Relaxed structures from a DFT study of the reaction Si-O + H2 → Si-H + H-O of one molecule with one Si-O bond in borophosphosilicate glass with three B and two P to 14 Si (modelled as Si28B6P4O75)

They can include metastable forms, forms that only their symmetry keeps from distorting, and reference structures, such as a clean host or a free molecule. Many lattices were held, and may come from another functional. Learned potentials proposed many of the starting structures, and made any amorphous part.

A cell of the film with the gas or its products, at a minimum along the reaction's path (6 B, 2 H, 75 O, 4 P and 28 Si atoms), relaxed in r2SCAN+rVV10:
115
Lattice="11.586 -0.1033 0.2494 -0.1051 11.793 0.2544 0.2481 0.2535 11.7058" pbc="T T T"
Si 7.293 2.407 0.424
O -0.032 9.687 0.421
O 8.388 1.2 0.451
Si 1.842 7.001 0.733
O 2.136 8.625 0.816
O 0.262 6.744 0.879
O 1.868 11.104 0.885
O 5.892 1.8 1.002
O 9.561 8.015 1.07
Si 5.415 10.367 1.235
O 7.77 3.641 1.33
O 7.011 10.685 1.28
B 5.955 7.718 1.371
O 5.183 8.824 1.642
O 0.052 0.94 1.669
O 9.565 5.472 1.828
Si 10.393 6.826 1.799
Si 1.415 0.121 1.941
O 2.7 6.276 1.9
O 2.551 1.186 2.292
O 4.766 11.385 2.319
Si 5.514 1.06 2.393
O 10.009 2.885 2.399
Si 8.932 4.09 2.358
O 6.182 6.856 2.403
Si 10.495 1.433 2.892
O 9.322 0.3 2.956
O 6.821 0.964 3.309
B 3.157 1.784 3.344
O 4.506 1.952 3.288
O 10.701 7.358 3.334
O 1.055 10.849 3.376
Si 2.73 6.252 3.523
O 8.252 4.328 3.8
Si 5.697 7.107 3.948
Si 8.086 0.288 4.004
O 1.427 7.155 3.973
O 4.092 6.902 4.067
O 2.547 4.802 4.164
O 10.99 1.602 4.45
O 2.479 2.244 4.427
O 11.287 5.144 4.428
P 11.507 6.585 4.435
O 5.993 8.602 4.443
H 8.747 8.21 4.642
B 1.425 10.572 4.656
O 7.657 10.587 4.758
O 6.519 6.074 4.856
Si 7.536 4.854 5.136
O 2.658 10.944 5.107
Si 2.8 3.618 5.226
O 8.517 1.221 5.261
H 8.62 7.817 5.261
Si 6.449 9.766 5.445
O 0.505 9.93 5.434
Si 9.997 1.659 5.732
O 4.331 3.77 5.714
O 11.135 7.324 5.741
O 5.222 10.804 5.67
O 6.703 3.643 5.794
B 5.484 3.197 6.189
O 8.674 5.319 6.214
Si 0.258 8.628 6.337
Si 3.739 10.816 6.313
O 9.999 3.072 6.475
O 1.794 3.611 6.499
O 10.488 0.54 6.82
O 6.927 9.111 6.845
O 1.646 8.079 6.909
O 3.669 0.267 7.056
O 5.455 2.161 7.07
O 3.575 9.447 7.138
Si 9.448 4.357 7.27
B 2.761 8.474 7.597
O 10.779 8.826 7.73
O 0.872 1.402 7.788
Si 1.688 2.816 7.905
Si 4.338 1.421 7.97
O 10.764 5.067 7.955
P 10.999 0.777 8.287
O 3.149 2.417 8.437
O 8.4 3.974 8.422
Si 7.204 9.397 8.404
O 8.66 10.092 8.594
O 3.112 7.809 8.721
O 0.852 3.733 8.945
O 5.842 4.499 8.924
O 1.06 6.161 8.901
Si 10.198 9.735 8.904
O 6.02 10.353 8.944
O 3.571 5.256 9.039
O 11.093 11.101 9.031
O 10.174 1.61 9.148
O 5.064 0.864 9.289
P 11.561 4.931 9.308
O 7.225 8.03 9.254
B 4.9 5.39 9.353
Si 2.567 6.481 9.443
Si 7.353 4.324 9.573
O 5.248 6.483 10.117
Si 5.84 11.45 10.117
O 7.712 5.719 10.335
O 10.376 8.922 10.289
O 2.033 10.165 10.336
Si 6.759 7.021 10.416
O 10.761 4.994 10.518
O 7.259 3.128 10.628
O 7.342 11.878 10.558
O 2.552 6.665 11.033
O 5.106 10.857 11.439
O 6.743 7.769 11.84
Si 10.329 9.459 11.809
P 1.727 10.097 11.755
O 9.513 10.835 11.803
Si 8.201 11.744 11.926

A cell of the film with the gas or its products, at a minimum along the reaction's path (6 B, 2 H, 75 O, 4 P and 28 Si atoms), relaxed in r2SCAN+rVV10:
115
Lattice="11.586 -0.1033 0.2494 -0.1051 11.793 0.2544 0.2481 0.2535 11.7058" pbc="T T T"
O 8.363 1.214 0.24
Si 7.256 2.412 0.264
O -0.038 9.72 0.485
O 6.342 6.795 0.636
Si 1.853 7.022 0.7
O 5.849 1.789 0.816
O 2.144 8.649 0.787
O 1.88 11.135 0.821
O 0.275 6.757 0.905
O 9.559 8.031 1.043
O 7.728 3.629 1.204
Si 5.511 10.296 1.163
O 7.087 10.685 1.154
O 0.095 1.083 1.543
O 5.338 8.766 1.628
O 9.537 5.468 1.724
B 6.048 7.59 1.685
Si 1.404 0.184 1.844
Si 10.373 6.821 1.768
O 2.747 6.314 1.867
Si 5.545 1.069 2.236
O 2.598 1.179 2.193
O 4.858 11.355 2.217
Si 8.84 4.119 2.269
O 9.916 2.916 2.384
O 9.375 0.279 2.741
Si 10.495 1.468 2.776
O 6.442 7.124 2.897
O 6.916 1.116 3.074
B 3.2 1.8 3.231
O 4.551 1.936 3.173
O 10.62 7.29 3.337
O 0.934 10.936 3.275
Si 2.763 6.298 3.5
Si 8.091 0.248 3.722
O 8.107 4.446 3.675
O 1.395 7.136 3.888
O 4.081 7.023 4.084
O 2.661 4.856 4.182
O 7.439 10.543 4.231
O 10.966 1.565 4.346
O 2.511 2.292 4.29
Si 5.685 7.169 4.317
O 11.315 5.084 4.398
P 11.494 6.53 4.396
B 1.31 10.592 4.535
O 2.538 10.958 5.002
O 8.534 0.969 5.117
Si 7.5 4.81 5.119
O 6.373 5.972 5.139
O 5.947 8.537 5.105
Si 2.885 3.6 5.171
O 0.413 9.88 5.278
Si 6.428 10.039 5.401
O 5.113 10.992 5.452
Si 9.961 1.547 5.62
O 4.422 3.643 5.652
O 11.152 7.267 5.72
O 6.797 3.501 5.751
O 8.712 5.291 6.115
B 5.567 3.112 6.188
Si 0.345 8.588 6.232
Si 3.66 10.941 6.164
O 9.866 2.967 6.349
O 1.896 3.556 6.456
H 7.179 10.146 6.639
O 10.534 0.487 6.727
O 1.82 8.124 6.655
O 3.583 0.454 6.827
H 7.688 7.54 7.127
O 3.584 9.641 7.114
O 5.531 2.169 7.169
Si 9.482 4.303 7.161
B 2.81 8.596 7.49
O 0.888 1.396 7.735
O 11.009 8.756 7.748
O 10.861 4.959 7.779
O 7.074 7.835 7.808
Si 4.333 1.387 7.92
Si 1.744 2.787 7.872
P 11.017 0.752 8.201
O 8.467 4.038 8.369
O 3.182 2.388 8.477
O 8.775 9.814 8.576
O 1.121 6.174 8.725
O 3.046 7.975 8.669
O 5.92 4.697 8.792
Si 7.365 9.051 8.838
O 0.922 3.741 8.893
O 3.673 5.462 8.933
Si 10.349 9.644 8.894
O 6.118 10.088 8.881
O 10.163 1.588 9.03
O 11.115 11.085 8.964
O 4.988 0.565 9.125
P 11.627 4.94 9.163
B 5.002 5.598 9.251
Si 2.578 6.595 9.352
Si 7.388 4.412 9.48
Si 5.849 11.242 9.996
O 5.361 6.65 10.067
O 10.798 5.074 10.347
O 7.782 5.749 10.321
O 7.428 8.39 10.327
O 10.578 8.879 10.294
O 1.946 10.159 10.306
O 7.329 11.794 10.394
O 7.202 3.178 10.484
Si 6.809 6.959 10.76
O 2.504 6.723 10.956
O 5.162 10.699 11.368
O 9.546 10.835 11.637
P 1.705 10.111 11.737
Si 10.364 9.463 11.782
Si 8.219 11.735 11.751

A cell of the film after the reaction (6 B, 2 H, 75 O, 4 P and 28 Si atoms), relaxed in r2SCAN+rVV10:
115
Lattice="11.586 -0.1033 0.2494 -0.1051 11.793 0.2544 0.2481 0.2535 11.7058" pbc="T T T"
O 8.378 1.187 0.243
Si 7.278 2.392 0.243
O -0.034 9.71 0.45
O 6.38 6.794 0.696
Si 1.875 7.027 0.711
O 5.869 1.778 0.805
O 2.152 8.656 0.779
O 1.873 11.138 0.798
O 0.302 6.744 0.924
O 9.582 8.003 1.035
O 7.752 3.617 1.171
Si 5.489 10.303 1.171
O 7.07 10.675 1.165
O 0.081 1.06 1.542
O 5.308 8.767 1.611
O 9.563 5.448 1.728
B 6.072 7.629 1.711
Si 1.398 0.17 1.833
Si 10.396 6.803 1.774
O 2.784 6.345 1.884
Si 5.541 1.078 2.228
O 2.586 1.17 2.187
O 4.844 11.365 2.225
Si 8.848 4.102 2.253
O 9.912 2.892 2.391
O 9.358 0.259 2.75
Si 10.486 1.444 2.781
O 6.508 7.255 2.946
O 6.899 1.106 3.091
O 4.541 1.968 3.136
B 3.189 1.827 3.201
O 0.936 10.905 3.249
O 10.639 7.278 3.343
Si 2.8 6.348 3.517
O 8.081 4.428 3.64
Si 8.078 0.24 3.734
O 1.421 7.168 3.901
O 4.118 7.103 4.087
O 2.501 2.345 4.246
O 2.726 4.916 4.22
O 10.961 1.537 4.35
Si 5.724 7.189 4.346
O 7.421 10.533 4.258
O 11.388 5.07 4.359
P 11.526 6.52 4.392
B 1.265 10.566 4.523
O 2.466 10.951 5.038
O 8.525 0.964 5.125
Si 7.506 4.784 5.099
O 6.358 5.931 5.112
Si 2.897 3.619 5.166
O 0.352 9.842 5.231
O 6.041 8.48 5.274
Si 6.412 10.054 5.433
O 5.048 10.924 5.39
Si 9.959 1.533 5.628
O 6.806 3.477 5.74
O 4.429 3.611 5.661
O 11.162 7.218 5.728
O 8.738 5.253 6.06
B 5.581 3.091 6.188
Si 0.287 8.583 6.231
Si 3.622 10.92 6.161
O 9.885 2.95 6.364
O 1.893 3.553 6.44
O 10.52 0.465 6.731
O 1.757 8.163 6.71
H 7.111 10.242 6.695
O 3.606 0.444 6.815
H 6.811 7.883 6.945
Si 9.49 4.304 7.144
O 3.569 9.628 7.124
O 5.551 2.153 7.176
B 2.778 8.599 7.518
O 0.883 1.381 7.72
O 10.906 8.772 7.705
O 10.87 4.959 7.769
Si 4.337 1.384 7.915
Si 1.736 2.776 7.852
O 7.101 7.801 7.864
P 11.011 0.737 8.201
O 8.469 4.067 8.353
O 3.178 2.384 8.452
O 8.718 9.848 8.631
O 1.124 6.159 8.741
O 3.052 7.952 8.673
O 5.926 4.693 8.815
O 0.918 3.726 8.878
Si 7.323 9.044 8.869
Si 10.296 9.645 8.889
O 6.076 10.085 8.912
O 10.166 1.581 9.033
O 3.678 5.445 8.959
O 11.101 11.07 8.967
O 4.972 0.577 9.139
P 11.624 4.926 9.158
B 5.002 5.573 9.299
Si 2.58 6.579 9.368
Si 7.402 4.409 9.485
Si 5.825 11.251 10.014
O 5.35 6.601 10.152
O 10.791 5.047 10.34
O 7.41 8.36 10.343
O 10.566 8.86 10.273
O 1.966 10.153 10.286
O 7.783 5.724 10.365
O 7.309 11.79 10.411
O 7.234 3.146 10.458
Si 6.81 6.932 10.81
O 2.514 6.716 10.97
O 5.13 10.72 11.384
O 9.527 10.798 11.639
P 1.711 10.109 11.715
Si 10.365 9.436 11.766
Si 8.211 11.712 11.758

A cell of the film with the gas or its products, at a minimum along the reaction's path (6 B, 2 H, 75 O, 4 P and 28 Si atoms), relaxed in r2SCAN+rVV10:
115
Lattice="11.586 -0.1033 0.2494 -0.1051 11.793 0.2544 0.2481 0.2535 11.7058" pbc="T T T"
O 8.384 1.195 0.411
Si 7.285 2.399 0.39
O -0.04 9.672 0.372
Si 1.828 6.983 0.705
O 2.125 8.607 0.781
O 0.248 6.731 0.856
O 1.856 11.085 0.854
O 5.886 1.788 0.969
O 9.553 8.011 1.048
Si 5.412 10.362 1.215
O 7.761 3.633 1.297
B 5.953 7.71 1.338
O 7.008 10.684 1.253
O 0.039 0.921 1.636
O 5.185 8.818 1.617
O 9.548 5.467 1.805
Si 10.381 6.818 1.778
Si 1.4 0.101 1.909
O 2.685 6.258 1.872
O 2.538 1.164 2.259
Si 8.924 4.078 2.327
O 4.767 11.378 2.304
Si 5.506 1.06 2.364
O 10.005 2.877 2.359
O 6.177 6.844 2.368
O 9.303 0.296 2.923
Si 10.483 1.422 2.856
O 4.488 1.955 3.244
O 6.81 0.983 3.287
B 3.141 1.773 3.305
O 10.693 7.345 3.315
O 1.037 10.829 3.343
Si 2.722 6.234 3.494
O 8.246 4.303 3.771
Si 5.691 7.092 3.913
Si 8.07 0.287 3.974
O 4.086 6.884 4.03
O 1.42 7.136 3.951
O 2.541 4.785 4.138
O 10.979 1.593 4.413
O 2.464 2.226 4.392
O 11.283 5.122 4.386
P 11.501 6.562 4.409
O 5.985 8.585 4.413
H 8.741 8.201 4.639
B 1.389 10.55 4.628
O 7.626 10.587 4.717
O 6.514 6.056 4.819
Si 7.526 4.835 5.104
O 2.615 10.923 5.096
O 8.509 1.207 5.237
Si 2.786 3.597 5.197
H 8.613 7.825 5.268
Si 6.425 9.759 5.409
O 0.458 9.904 5.389
O 5.187 10.787 5.624
Si 9.992 1.644 5.7
O 4.315 3.743 5.691
O 11.13 7.286 5.723
O 6.688 3.627 5.761
B 5.473 3.178 6.164
O 8.663 5.299 6.182
Si 0.222 8.613 6.311
Si 3.712 10.803 6.286
O 9.994 3.054 6.447
O 1.775 3.586 6.466
O 10.491 0.522 6.781
O 6.905 9.119 6.813
O 1.61 8.099 6.91
O 3.658 0.26 7.024
O 5.451 2.147 7.051
O 3.561 9.439 7.122
Si 9.439 4.34 7.239
B 2.738 8.475 7.586
O 10.72 8.805 7.686
O 0.865 1.377 7.77
Si 4.326 1.41 7.944
Si 1.673 2.796 7.876
O 10.753 5.053 7.924
P 10.99 0.75 8.254
O 3.137 2.408 8.406
O 8.393 3.956 8.393
Si 7.176 9.391 8.376
O 8.629 10.09 8.577
O 3.099 7.793 8.696
O 0.833 3.713 8.913
O 5.836 4.496 8.884
O 1.051 6.141 8.867
Si 10.166 9.716 8.871
O 5.992 10.339 8.926
O 3.563 5.242 9.009
O 11.08 11.071 8.99
O 10.156 1.577 9.113
O 7.199 8.016 9.212
O 5.044 0.853 9.267
P 11.549 4.915 9.277
B 4.891 5.378 9.324
Si 2.555 6.463 9.415
Si 7.344 4.317 9.539
O 5.236 6.465 10.099
Si 5.822 11.441 10.097
O 7.706 5.713 10.298
O 10.349 8.902 10.255
O 2.038 10.152 10.301
Si 6.747 7.011 10.384
O 10.752 4.981 10.488
O 7.326 11.869 10.529
O 7.242 3.124 10.596
O 2.533 6.643 11.005
O 5.093 10.856 11.424
P 1.722 10.08 11.718
O 6.738 7.766 11.805
Si 10.316 9.446 11.774
O 9.504 10.825 11.767
Si 8.193 11.737 11.892

A cell of the film with the gas or its products, at a minimum along the reaction's path (6 B, 2 H, 75 O, 4 P and 28 Si atoms), relaxed in r2SCAN+rVV10:
115
Lattice="11.586 -0.1033 0.2494 -0.1051 11.793 0.2544 0.2481 0.2535 11.7058" pbc="T T T"
O 8.584 0.994 0.218
O -0.065 9.524 0.232
Si 7.585 2.27 0.31
O 2.143 8.618 0.731
O 1.696 11.089 0.7
Si 1.904 6.979 0.756
O 6.174 1.749 0.931
O 9.593 7.826 0.947
O 0.343 6.659 0.965
O 8.166 3.438 1.228
Si 5.331 10.442 1.312
O 6.955 10.709 1.304
B 5.834 7.791 1.484
Si 1.335 0.048 1.824
Si 10.462 6.784 1.829
O 2.286 1.33 1.923
O 5.148 8.932 1.859
O 9.617 5.457 1.953
O 2.799 6.361 1.965
O 11.398 0.49 2.08
Si 5.414 1.296 2.269
O 4.71 11.578 2.286
Si 9.152 3.989 2.373
O 6.07 6.84 2.419
O 10.435 2.992 2.473
O 4.253 2.346 2.639
O 8.911 0.92 2.817
B 2.955 2.005 2.885
Si 10.435 1.451 2.954
H 7.402 10.443 3.006
O 10.739 7.442 3.321
O 1.44 10.784 3.256
O 6.404 1.316 3.549
Si 2.793 6.33 3.598
O 8.316 4.054 3.759
Si 7.766 0.526 3.882
O 7.419 10.721 3.943
Si 5.754 7.025 4.009
O 1.475 7.236 4.008
O 2.382 2.319 4.077
O 4.134 6.999 4.196
O 2.623 4.88 4.253
O 11.304 5.284 4.543
P 11.538 6.72 4.472
O 6.359 8.401 4.545
B 1.805 10.51 4.537
O 10.771 1.384 4.552
O 6.498 5.806 4.723
O 3.092 10.717 4.924
Si 2.837 3.514 5.087
Si 7.582 4.673 5.06
O 8.292 0.919 5.356
O 0.83 10.036 5.369
O 4.39 3.449 5.514
O 11.154 7.56 5.711
Si 6.754 9.434 5.729
Si 9.748 1.476 5.81
O 6.766 3.492 5.792
H 8.131 9.891 5.881
O 5.569 10.57 5.867
B 5.539 3.031 6.144
O 8.71 5.257 6.088
Si 0.341 8.833 6.306
Si 4.006 10.638 6.271
O 1.864 3.363 6.377
O 9.731 2.932 6.468
O 3.798 0.175 6.871
O 10.267 0.447 6.961
O 1.569 8.162 7.072
O 6.657 8.537 7.117
O 3.632 9.349 7.147
O 5.505 2.127 7.158
Si 9.437 4.336 7.215
O 10.792 9.235 7.541
O 0.773 1.277 7.75
B 2.773 8.443 7.659
Si 1.693 2.64 7.814
O 10.866 4.921 7.802
Si 4.364 1.274 7.911
P 10.868 0.819 8.365
O 3.121 2.195 8.384
O 8.424 4.26 8.447
O 8.498 9.945 8.546
Si 7.11 9.083 8.555
O 3.149 7.708 8.733
O 0.936 3.637 8.836
Si 10.071 9.779 8.844
O 1.099 6.056 8.869
O 10.17 1.839 9.131
O 5.885 4.453 9.064
O 3.607 5.167 9.102
O 5.897 9.994 9.124
O 5.024 0.627 9.216
P 11.61 4.808 9.195
O 10.793 11.198 9.279
B 4.922 5.329 9.457
Si 2.586 6.393 9.461
O 7.404 7.833 9.511
Si 7.412 4.33 9.672
O 10.348 8.789 10.103
Si 5.749 11.233 10.137
O 5.229 6.434 10.224
O 2.04 10.08 10.201
O 10.764 4.854 10.374
O 7.495 2.99 10.529
O 7.262 11.685 10.514
Si 6.725 6.927 10.641
O 7.625 5.586 10.699
O 2.549 6.591 11.056
O 5.007 10.812 11.518
Si 10.304 9.248 11.647
P 1.689 10.026 11.61
O 9.377 10.538 11.742
Si 8.176 11.576 11.836
O 6.561 7.881 11.928

A cell of the film after the reaction (6 B, 2 H, 75 O, 4 P and 28 Si atoms), relaxed in r2SCAN+rVV10:
115
Lattice="11.586 -0.1033 0.2494 -0.1051 11.793 0.2544 0.2481 0.2535 11.7058" pbc="T T T"
O 8.334 1.211 0.36
O 0.028 9.747 0.386
Si 7.221 2.392 0.467
Si 1.819 6.976 0.729
O 0.221 6.784 0.826
O 2.152 8.592 0.806
O 9.574 8.155 1.008
O 1.957 11.067 1.024
O 7.12 10.581 1.127
O 5.915 1.755 1.212
Si 5.525 10.246 1.163
O 7.761 3.642 1.314
B 6.001 7.564 1.353
O 0.398 1.278 1.603
O 5.272 8.708 1.55
O 9.439 5.616 1.689
Si 10.346 6.917 1.718
O 2.635 6.24 1.919
Si 1.538 0.205 2.004
O 10.131 3.084 2.209
Si 8.951 4.19 2.263
O 4.897 11.197 2.309
O 2.838 1.016 2.449
O 6.183 6.747 2.428
Si 5.687 0.81 2.511
O 9.643 0.466 2.654
Si 10.716 1.684 2.726
O 7.083 0.515 3.222
O 10.648 7.402 3.277
O 0.846 11.014 3.405
B 3.404 1.584 3.541
Si 2.697 6.225 3.541
O 4.768 1.554 3.629
Si 8.514 0.035 3.73
O 8.347 4.408 3.746
O 1.363 7.11 3.974
Si 5.692 7.058 3.957
H 9.301 9.766 3.994
O 11.241 5.087 4.143
O 4.075 6.871 4.058
O 2.538 4.778 4.204
O 8.483 10.226 4.221
O 11.097 1.838 4.312
P 11.437 6.518 4.318
O 6.028 8.561 4.421
O 2.658 2.203 4.485
B 1.196 10.559 4.643
O 6.529 6.038 4.88
O 8.773 0.884 5.094
Si 7.574 4.825 5.095
O 0.324 9.69 5.24
O 2.358 10.979 5.22
Si 2.867 3.605 5.257
H 6.398 10.922 5.389
Si 10.124 1.61 5.585
O 6.751 3.536 5.608
O 10.979 7.124 5.669
Si 5.985 9.559 5.689
O 4.392 3.797 5.75
B 5.555 3.162 6.125
Si 0.123 8.44 6.232
O 4.436 9.679 6.174
O 8.638 5.22 6.274
O 9.857 2.95 6.399
O 1.828 3.564 6.507
O 10.845 0.54 6.594
Si 3.23 10.674 6.566
O 1.5 7.852 6.836
O 3.818 0.28 6.912
O 6.902 8.914 6.874
O 5.566 2.152 7.035
Si 9.357 4.179 7.301
O 10.694 8.697 7.655
O 2.346 9.892 7.657
O 1.062 1.292 7.824
B 2.229 8.543 7.782
Si 4.435 1.397 7.9
Si 1.786 2.758 7.912
O 10.695 4.828 8.017
P 11.16 0.704 8.123
O 3.274 2.413 8.393
O 8.281 3.749 8.421
Si 7.249 9.314 8.395
O 8.677 10.086 8.509
O 2.788 7.874 8.81
Si 10.209 9.691 8.806
O 11.161 11.017 8.842
O 10.253 1.54 8.897
O 5.744 4.449 8.871
O 6.032 10.246 8.911
O 0.912 3.615 8.97
O 3.516 5.32 8.953
O 0.93 6.04 8.996
O 5.104 0.786 9.218
B 4.856 5.42 9.243
O 7.396 8.022 9.341
P 11.511 4.729 9.364
Si 7.232 4.198 9.544
Si 2.447 6.441 9.46
O 5.271 6.541 9.929
Si 5.873 11.377 10.056
O 7.688 5.599 10.228
O 10.449 8.953 10.225
Si 6.798 6.936 10.36
O 2.173 10.298 10.41
O 7.376 11.847 10.44
O 10.712 4.703 10.574
O 7.03 3.094 10.692
O 2.543 6.572 11.058
O 5.167 10.801 11.398
Si 10.402 9.552 11.724
O 9.625 10.95 11.658
O 6.786 7.521 11.849
P 1.808 10.133 11.802
Si 8.242 11.751 11.803

A cell of the film with the gas or its products, at a minimum along the reaction's path (6 B, 2 H, 75 O, 4 P and 28 Si atoms), relaxed in r2SCAN+rVV10:
115
Lattice="11.586 -0.1033 0.2494 -0.1051 11.793 0.2544 0.2481 0.2535 11.7058" pbc="T T T"
Si 7.284 2.398 0.445
O 8.401 1.214 0.483
Si 1.815 6.986 0.712
O 0.231 6.745 0.859
O 2.123 8.605 0.852
O 11.495 9.551 0.948
O 5.886 1.786 1.021
O 1.871 11.073 0.969
O 9.491 7.986 1.062
Si 5.465 10.343 1.174
B 5.963 7.681 1.331
O 7.056 10.672 1.258
O 7.743 3.635 1.354
O 5.215 8.806 1.589
O 0.104 0.979 1.678
O 9.56 5.438 1.796
Si 10.355 6.809 1.776
O 2.67 6.237 1.868
Si 1.439 0.139 2.002
O 2.601 1.181 2.328
O 4.775 11.342 2.252
Si 5.535 0.994 2.389
O 10.005 2.872 2.396
Si 8.927 4.074 2.359
O 6.157 6.811 2.365
O 9.382 0.263 2.924
Si 10.519 1.431 2.89
O 6.861 0.843 3.264
O 10.628 7.341 3.314
B 3.214 1.756 3.39
O 4.569 1.862 3.355
Si 2.7 6.258 3.493
O 1.034 10.912 3.471
O 8.282 4.329 3.81
Si 5.688 7.071 3.912
O 1.382 7.165 3.904
Si 8.141 0.203 3.961
O 4.073 6.908 4.024
O 2.519 4.818 4.158
P 11.463 6.616 4.422
O 6.047 8.551 4.409
O 10.997 1.597 4.452
O 2.533 2.253 4.454
O 11.249 5.177 4.495
O 7.771 10.484 4.696
B 1.519 10.597 4.702
O 6.507 6.039 4.827
O 2.803 10.929 5.034
Si 7.543 4.842 5.138
O 8.524 1.145 5.227
Si 2.824 3.651 5.223
Si 6.561 9.69 5.411
O 0.674 9.963 5.568
Si 9.985 1.618 5.721
O 4.363 3.84 5.68
O 11.096 7.439 5.686
O 5.36 10.754 5.669
O 6.723 3.613 5.782
B 5.484 3.183 6.126
O 8.661 5.307 6.237
Si 0.391 8.579 6.332
Si 3.856 10.717 6.259
O 9.956 3.035 6.449
O 1.842 3.643 6.51
O 1.784 7.863 6.687
O 10.471 0.504 6.815
O 7.078 9.025 6.792
O 5.406 2.085 6.921
O 3.678 9.268 6.939
Si 9.437 4.316 7.267
O 3.631 11.892 7.33
B 2.86 8.3 7.416
O 0.888 1.4 7.691
Si 4.375 1.335 7.905
Si 1.727 2.789 7.879
O 11.098 8.723 7.883
O 10.772 4.992 7.95
P 11.035 0.756 8.259
Si 7.368 9.339 8.348
O 3.178 2.319 8.385
O 8.396 3.913 8.421
O 8.858 9.94 8.534
O 3.134 7.716 8.604
O 6.256 10.395 8.843
O 0.895 3.684 8.945
O 5.835 4.441 8.921
O 1.061 6.113 8.874
Si 10.39 9.675 8.949
O 11.183 11.098 9.012
O 10.234 1.592 9.14
O 3.565 5.192 9.073
O 5.184 0.853 9.208
O 7.268 8.001 9.233
H 4.105 9.923 9.192
P 11.579 4.868 9.298
B 4.902 5.342 9.346
Si 2.566 6.443 9.409
Si 7.35 4.277 9.566
H 3.536 10.186 9.586
Si 5.97 11.445 10.042
O 5.264 6.463 10.062
O 7.72 5.679 10.306
Si 6.777 6.987 10.378
O 10.511 8.943 10.381
O 1.734 10.152 10.442
O 10.788 4.93 10.513
O 7.447 11.9 10.535
O 7.253 3.103 10.644
O 2.536 6.715 10.988
O 5.224 10.839 11.357
O 6.755 7.722 11.806
O 9.571 10.864 11.826
Si 10.337 9.464 11.893
P 1.625 10.076 11.889
Si 8.251 11.76 11.931

A cell of the film with the gas or its products, at a minimum along the reaction's path (6 B, 2 H, 75 O, 4 P and 28 Si atoms), relaxed in r2SCAN+rVV10:
115
Lattice="11.586 -0.1033 0.2494 -0.1051 11.793 0.2544 0.2481 0.2535 11.7058" pbc="T T T"
O 8.422 1.201 0.449
Si 7.309 2.391 0.425
O -0.013 9.682 0.452
Si 1.855 6.998 0.691
O 0.274 6.745 0.846
O 2.153 8.619 0.803
O 1.899 11.099 0.872
O 5.912 1.777 1.006
O 9.562 8.003 1.021
Si 5.475 10.368 1.173
O 7.073 10.669 1.222
O 7.778 3.627 1.329
B 5.986 7.674 1.317
O 5.238 8.812 1.519
O 0.116 0.968 1.657
Si 10.394 6.812 1.747
O 9.594 5.442 1.765
Si 1.467 0.129 1.928
O 2.714 6.278 1.861
O 2.625 1.175 2.27
Si 8.952 4.083 2.341
O 4.821 11.334 2.302
Si 5.558 1.009 2.389
O 10.018 2.869 2.413
O 6.168 6.842 2.382
O 9.396 0.259 2.933
Si 10.542 1.422 2.883
O 6.886 0.895 3.265
B 3.215 1.765 3.337
O 4.571 1.881 3.328
O 10.657 7.348 3.286
O 1.093 10.87 3.373
Si 2.722 6.281 3.486
O 8.283 4.375 3.776
Si 5.697 7.107 3.925
O 1.402 7.179 3.907
Si 8.152 0.24 3.972
O 4.083 6.934 4.041
O 2.529 4.834 4.13
O 11.038 1.576 4.443
O 2.515 2.267 4.386
O 11.277 5.169 4.434
P 11.482 6.61 4.393
O 6.044 8.596 4.404
B 1.491 10.587 4.643
O 7.741 10.541 4.745
O 6.522 6.08 4.841
Si 7.544 4.862 5.114
O 2.743 10.934 5.06
O 8.55 1.206 5.214
Si 2.809 3.649 5.182
Si 6.515 9.74 5.425
O 0.585 9.966 5.455
Si 10.023 1.639 5.708
O 6.709 3.628 5.728
O 4.344 3.835 5.652
O 11.095 7.4 5.667
O 5.295 10.784 5.665
B 5.476 3.194 6.09
O 8.665 5.3 6.219
Si 0.304 8.626 6.291
Si 3.802 10.755 6.283
O 10.029 3.06 6.43
O 1.813 3.62 6.461
O 10.463 0.519 6.816
O 1.689 7.986 6.78
O 6.988 9.073 6.819
O 5.409 2.104 6.898
O 3.627 9.343 7.034
O 3.702 0.152 7.084
Si 9.448 4.317 7.248
B 2.803 8.366 7.477
O 0.887 1.386 7.702
O 10.887 8.807 7.738
Si 1.709 2.794 7.849
Si 4.366 1.385 7.893
O 10.749 5.032 7.956
P 11.023 0.765 8.262
O 3.169 2.37 8.363
O 8.398 3.861 8.375
Si 7.244 9.368 8.383
O 3.138 7.698 8.603
O 8.718 10.02 8.582
O 0.87 3.69 8.905
O 5.839 4.396 8.879
O 1.065 6.114 8.871
Si 10.265 9.71 8.892
O 6.095 10.378 8.905
O 3.567 5.166 9.04
O 11.127 11.095 9.012
O 10.231 1.609 9.144
O 5.175 0.918 9.2
O 7.191 8.005 9.23
P 11.572 4.88 9.292
B 4.904 5.284 9.33
Si 2.579 6.418 9.4
Si 7.359 4.25 9.522
O 5.272 6.367 10.095
Si 5.929 11.503 10.06
O 7.749 5.668 10.22
H 4.208 8.903 10.283
O 10.453 8.909 10.281
O 2.014 10.157 10.328
Si 6.772 6.947 10.365
O 10.796 4.93 10.517
O 7.437 11.903 10.501
O 7.264 3.102 10.628
H 4.572 8.613 10.857
O 2.558 6.674 10.982
O 5.176 10.983 11.401
O 6.791 7.644 11.812
Si 10.365 9.456 11.793
P 1.737 10.092 11.755
O 9.575 10.846 11.762
Si 8.263 11.752 11.887
